Relaxed surfaces of Ni2Sn5 (I4/mmm)

Miller indices refer to the conventional cell with roughly a = 4.4 Å, c = 31.1 Å. A slab's termination, or an adsorbate's site, needn't be the most stable one. Unless it was free, the lattice is the bulk crystal's, which may come from another functional.

A (001) slab (4 Ni and 10 Sn atoms), relaxed in r2SCAN:
14
Lattice="4.3953 0 0 0 4.3953 0 0 0 26.7294" pbc="T T F"
Sn 2.198 0 7.179
Sn 0 2.198 7.179
Ni 2.198 2.198 8.871
Sn 2.198 0 10.286
Sn 0 2.198 10.286
Ni 0 0 11.838
Sn 2.198 0 13.365
Sn 0 2.198 13.365
Ni 2.198 2.198 14.892
Sn 2.198 0 16.444
Sn 0 2.198 16.444
Ni 0 0 17.859
Sn 2.198 0 19.55
Sn 0 2.198 19.55

A (001) slab with H added as an adsorbate (1 H, 8 Ni and 20 Sn atoms), relaxed in r2SCAN with the first 18 atoms held:
29
Lattice="4.3953 4.3953 0 -4.3953 4.3953 0 0 0 26.7294" pbc="T T F"
Sn 0 2.198 5.929
Sn -2.198 4.395 5.929
Sn 2.198 4.395 5.929
Sn 0 6.593 5.929
Ni -2.198 2.198 7.621
Ni 2.198 2.198 7.621
Sn 0 2.198 9.036
Sn -2.198 4.395 9.036
Sn 2.198 4.395 9.036
Sn 0 6.593 9.036
Ni 0 0 10.588
Ni 0 4.395 10.588
Sn 0 2.198 12.115
Sn -2.198 4.395 12.115
Sn 2.198 4.395 12.115
Sn 0 6.593 12.115
Ni -2.198 2.198 13.642
Ni 2.198 2.198 13.642
Sn -2.198 4.381 15.14
Sn 0 2.208 15.214
Sn 0 6.604 15.214
Sn 2.198 4.401 15.254
Ni -4.328 4.417 16.68
Ni -0.067 4.417 16.68
Sn -0.159 2.29 18.282
Sn -2.198 4.878 18.256
Sn 0.159 6.685 18.282
Sn 2.198 4.377 18.381
H -2.198 4.285 19.894

A (001) slab with H added as an adsorbate (1 H, 8 Ni and 20 Sn atoms), relaxed in r2SCAN with the first 18 atoms held:
29
Lattice="4.3953 4.3953 0 -4.3953 4.3953 0 0 0 26.7294" pbc="T T F"
Sn 0 2.198 5.929
Sn -2.198 4.395 5.929
Sn 2.198 4.395 5.929
Sn 0 6.593 5.929
Ni -2.198 2.198 7.621
Ni 2.198 2.198 7.621
Sn 0 2.198 9.036
Sn -2.198 4.395 9.036
Sn 2.198 4.395 9.036
Sn 0 6.593 9.036
Ni 0 0 10.588
Ni 0 4.395 10.588
Sn 0 2.198 12.115
Sn -2.198 4.395 12.115
Sn 2.198 4.395 12.115
Sn 0 6.593 12.115
Ni -2.198 2.198 13.642
Ni 2.198 2.198 13.642
Sn -0.012 2.179 15.178
Sn -2.217 4.383 15.178
Sn 2.205 4.386 15.218
Sn -0.009 6.6 15.218
Ni -0.015 4.381 16.564
Ni 0.016 0.016 16.731
Sn 0.158 2.307 18.283
Sn 2.194 4.467 18.335
Sn -2.089 4.553 18.283
Sn 0.072 6.59 18.335
H -1.271 3.125 19.359

A (001) slab (8 Ni and 20 Sn atoms), relaxed in r2SCAN with the first 18 atoms held:
28
Lattice="4.3953 4.3953 0 -4.3953 4.3953 0 0 0 26.7294" pbc="T T F"
Sn 0 2.198 5.929
Sn -2.198 4.395 5.929
Sn 2.198 4.395 5.929
Sn 0 6.593 5.929
Ni -2.198 2.198 7.621
Ni 2.198 2.198 7.621
Sn 0 2.198 9.036
Sn -2.198 4.395 9.036
Sn 2.198 4.395 9.036
Sn 0 6.593 9.036
Ni 0 0 10.588
Ni 0 4.395 10.588
Sn 0 2.198 12.115
Sn -2.198 4.395 12.115
Sn 2.198 4.395 12.115
Sn 0 6.593 12.115
Ni -2.198 2.198 13.642
Ni 2.198 2.198 13.642
Sn 0 2.2 15.199
Sn -2.198 4.397 15.199
Sn 2.198 4.397 15.199
Sn 0 6.595 15.199
Ni 0 0.002 16.611
Ni 0 4.398 16.611
Sn -0.006 2.199 18.302
Sn -2.198 4.4 18.301
Sn 2.198 4.389 18.301
Sn 0.006 6.594 18.302
